Relaxed surfaces of GeSn2O6 (P42/mnm)

Miller indices refer to the conventional cell with roughly a = 4.6 Å, c = 9.2 Å. A slab's termination, or an adsorbate's site, needn't be the most stable one. Unless it was free, the lattice is the bulk crystal's, which may come from another functional.

A (110) slab (8 Ge, 48 O and 16 Sn atoms), relaxed in r2SCAN:
72
Lattice="6.5717 0 0 0 9.2625 0 0 0 26.872" pbc="T T F"
O 0 0 7.091
O 0 3.199 7.158
O 0 6.063 7.158
Ge 0 4.631 8.231
Sn 0 1.553 8.29
O 2.009 4.631 8.314
O 4.563 4.631 8.314
Sn 0 7.709 8.29
O 2.097 1.416 8.421
O 4.475 1.416 8.421
O 2.097 7.846 8.421
O 4.475 7.846 8.421
Sn 3.286 3.068 8.631
Sn 3.286 6.194 8.631
Ge 3.286 0 8.757
O 0 3.179 9.649
O 0 6.084 9.649
O 0 0 9.818
O 3.286 0 10.542
O 3.286 3.168 10.624
O 3.286 6.095 10.624
Ge 0 0 11.666
Sn 0 3.092 11.669
Sn 0 6.17 11.669
O 1.246 1.457 11.78
O 5.326 1.457 11.78
O 1.381 4.631 11.766
O 5.19 4.631 11.766
O 1.246 7.806 11.78
O 5.326 7.806 11.78
Sn 3.286 1.555 11.934
Ge 3.286 4.631 11.883
Sn 3.286 7.708 11.934
O 3.286 3.205 13.111
O 3.286 6.058 13.111
O 3.286 0 13.241
O 0 0 13.631
O 0 3.205 13.761
O 0 6.058 13.761
Sn 0 1.555 14.938
Sn 0 7.708 14.938
Ge 0 4.631 14.989
O 2.04 1.457 15.092
O 4.532 1.457 15.092
O 1.905 4.631 15.106
O 4.667 4.631 15.106
O 2.04 7.806 15.092
O 4.532 7.806 15.092
Ge 3.286 0 15.206
Sn 3.286 3.092 15.203
Sn 3.286 6.17 15.203
O 0 3.168 16.248
O 0 6.095 16.248
O 0 0 16.33
O 3.286 0 17.054
O 3.286 3.179 17.223
O 3.286 6.084 17.223
Ge 0 0 18.115
Sn 0 3.068 18.241
Sn 0 6.194 18.241
O 1.189 1.416 18.451
O 5.383 1.416 18.451
O 1.189 7.846 18.451
O 5.383 7.846 18.451
Sn 3.286 1.553 18.582
O 1.277 4.631 18.558
Ge 3.286 4.631 18.641
O 5.294 4.631 18.558
Sn 3.286 7.709 18.582
O 3.286 3.199 19.714
O 3.286 6.063 19.714
O 3.286 0 19.781

A (100) slab (6 Ge, 36 O and 12 Sn atoms), relaxed in r2SCAN:
54
Lattice="4.6469 0 0 0 9.2625 0 0 0 27.8308" pbc="T T F"
O 0.559 4.631 6.974
O 0.751 1.403 7.149
O 0.751 7.859 7.149
Ge 0.208 0 8.136
Sn 0.063 3.052 8.076
Sn 0.063 6.21 8.076
O 3.688 1.438 8.9
O 3.688 7.825 8.9
O 3.572 4.631 8.976
O 1.354 0 9.55
O 1.425 3.175 9.578
O 1.425 6.087 9.578
Sn 2.376 1.552 10.444
Ge 2.342 4.631 10.406
Sn 2.376 7.71 10.444
O 3.245 3.196 11.284
O 3.245 6.066 11.284
O 3.35 0 11.39
O 1.014 4.631 11.796
O 0.926 1.453 11.894
O 0.926 7.81 11.894
Ge 0.043 0 12.755
Sn 0.039 3.092 12.752
Sn 0.039 6.17 12.752
O 3.805 1.45 13.617
O 3.805 7.813 13.617
O 3.712 4.631 13.712
O 1.388 0 14.119
O 1.482 3.182 14.214
O 1.482 6.081 14.214
Sn 2.362 1.539 15.079
Ge 2.367 4.631 15.075
Sn 2.362 7.723 15.079
O 3.249 3.178 15.937
O 3.249 6.084 15.937
O 3.338 0 16.034
O 1.027 4.631 16.441
O 0.922 1.435 16.547
O 0.922 7.828 16.547
Ge 0.019 0 17.425
Sn 0.053 3.079 17.387
Sn 0.053 6.184 17.387
O 3.749 1.456 18.252
O 3.677 4.631 18.281
O 3.749 7.807 18.252
O 1.248 0 18.855
O 1.364 3.194 18.931
O 1.364 6.069 18.931
Ge 2.532 4.631 19.694
Sn 2.387 1.579 19.755
Sn 2.387 7.683 19.755
O 3.075 3.228 20.682
O 3.075 6.035 20.682
O 2.883 0 20.857

A (101) slab (6 Ge, 36 O and 12 Sn atoms), relaxed in r2SCAN with the first 18 atoms held:
54
Lattice="4.6469 0 0 0 10.3628 0 0 0 25.6586" pbc="T T F"
O 1.451 2.7 11.294
O 0.873 7.881 11.294
Ge 2.323 1.014 11.424
Ge 0 6.195 11.424
O 3.774 4.509 11.555
O 3.196 9.691 11.555
O 0.967 0.405 12.637
O 1.357 5.587 12.637
Sn 2.323 3.776 12.81
Sn 0 8.957 12.81
O 3.196 1.917 12.854
O 3.774 7.098 12.854
O 0.873 3.208 14.148
O 1.451 8.39 14.148
Sn 0 1.349 14.192
Sn 2.323 6.531 14.192
O 3.29 4.72 14.365
O 3.68 9.901 14.365
O 1.764 4.636 6.976
O 0.559 9.818 6.976
O 3.27 1.722 7.166
O 3.7 6.904 7.166
Ge 2.385 3.123 7.615
Ge 4.586 8.304 7.615
Sn 4.552 0.728 8.463
O 0.97 2.479 8.508
Sn 2.419 5.91 8.463
O 1.353 7.66 8.508
O 3.306 4.094 8.824
O 3.664 9.275 8.824
O 1.388 0.124 9.967
O 0.936 5.305 9.967
O 3.644 1.647 10.137
Sn 0.047 3.444 10.095
O 3.327 6.829 10.137
Sn 2.277 8.625 10.095
O 1.403 0.58 15.507
Ge 4.591 4.097 15.546
O 0.921 5.761 15.507
Ge 2.379 9.278 15.546
O 3.669 2.423 15.679
O 3.302 7.605 15.679
O 1.156 3.403 16.78
O 1.167 8.585 16.78
O 3.699 5.061 16.948
O 3.271 10.243 16.948
Sn 2.265 1.666 17.066
Sn 0.058 6.847 17.066
Sn 2.204 4.464 18.12
Sn 0.119 9.646 18.12
O 1.056 0.876 18.533
O 1.267 6.057 18.533
O 3.012 2.78 18.607
O 3.959 7.961 18.607

A (201) slab (10 Ge, 60 O and 20 Sn atoms), relaxed in r2SCAN with the first 37 atoms held:
90
Lattice="4.6469 0 0 0 19.0989 0 0 0 26.9801" pbc="T T F"
O 1.357 7.523 11.204
Sn 0 13.84 11.39
O 3.196 1.179 11.509
O 0.873 18.455 11.647
Sn 2.323 5.794 11.767
O 3.68 12.11 11.952
O 1.451 10.588 12.069
Ge 0 16.838 12.141
O 3.196 3.989 12.214
O 0.967 2.466 12.331
Sn 2.323 8.783 12.516
O 3.774 15.22 12.636
O 1.451 13.397 12.774
Sn 0 0.736 12.893
O 3.29 7.053 13.079
O 0.873 5.53 13.196
Ge 2.323 11.78 13.268
O 3.774 18.03 13.341
O 1.357 16.508 13.457
Sn 0 3.726 13.643
O 3.196 10.163 13.763
O 0.873 8.34 13.901
Sn 2.323 14.778 14.02
O 3.68 1.996 14.206
O 1.451 0.473 14.323
Ge 0 6.723 14.395
O 3.196 12.973 14.467
O 0.967 11.45 14.584
Sn 2.323 17.767 14.77
O 3.774 5.106 14.889
O 1.451 3.283 15.028
Sn 0 9.72 15.147
O 3.29 16.037 15.333
O 0.873 14.515 15.45
Ge 2.323 1.666 15.522
O 3.774 7.915 15.594
O 1.357 6.393 15.711
O 0.52 0.429 7.04
O 0.547 3.696 7.64
O 3.664 16.684 7.816
Ge 4.557 18.143 7.971
O 1.729 14.349 8.127
Sn 0.053 1.943 8.37
O 0.684 6.744 8.571
O 3.632 0.261 8.932
O 3.265 11.56 8.988
O 1.337 17.687 8.961
Sn 0.03 4.945 9.119
Ge 2.341 12.993 9.086
O 0.716 9.439 9.261
Sn 2.373 15.92 9.286
O 3.544 3.186 9.604
O 1.398 1.606 9.834
Ge 0.167 7.867 9.888
O 3.255 14.234 10.044
O 0.939 12.561 10.106
O 3.663 6.257 10.315
Sn 2.306 18.897 10.351
O 1.396 4.415 10.528
Sn 4.533 10.793 10.479
O 3.326 17.169 10.725
O 0.911 15.659 10.889
Ge 2.313 2.819 11.011
O 3.683 8.998 11.019
Sn 0.014 12.704 15.871
O 3.271 0.011 16.023
O 0.92 17.269 16.259
Sn 2.283 4.701 16.37
O 3.635 10.999 16.398
Ge 4.596 15.669 16.61
O 3.229 2.87 16.664
O 1.348 9.446 16.653
O 1.115 1.218 16.848
Sn 2.401 7.683 17.057
O 3.646 14.05 17.066
O 1.301 12.174 17.366
Sn 0.031 18.67 17.543
O 3.076 5.969 17.697
Ge 2.475 10.604 17.739
O 3.707 16.836 17.848
Sn 0.081 2.562 17.934
O 1.029 4.193 17.942
O 1.119 15.126 17.979
O 3.044 9.046 18.386
Sn 2.366 13.479 18.524
O 3.971 0.998 18.8
Sn 2.151 16.459 19.039
O 3.027 11.703 19.076
O 1.26 18.133 19.123
O 2.791 14.84 19.952
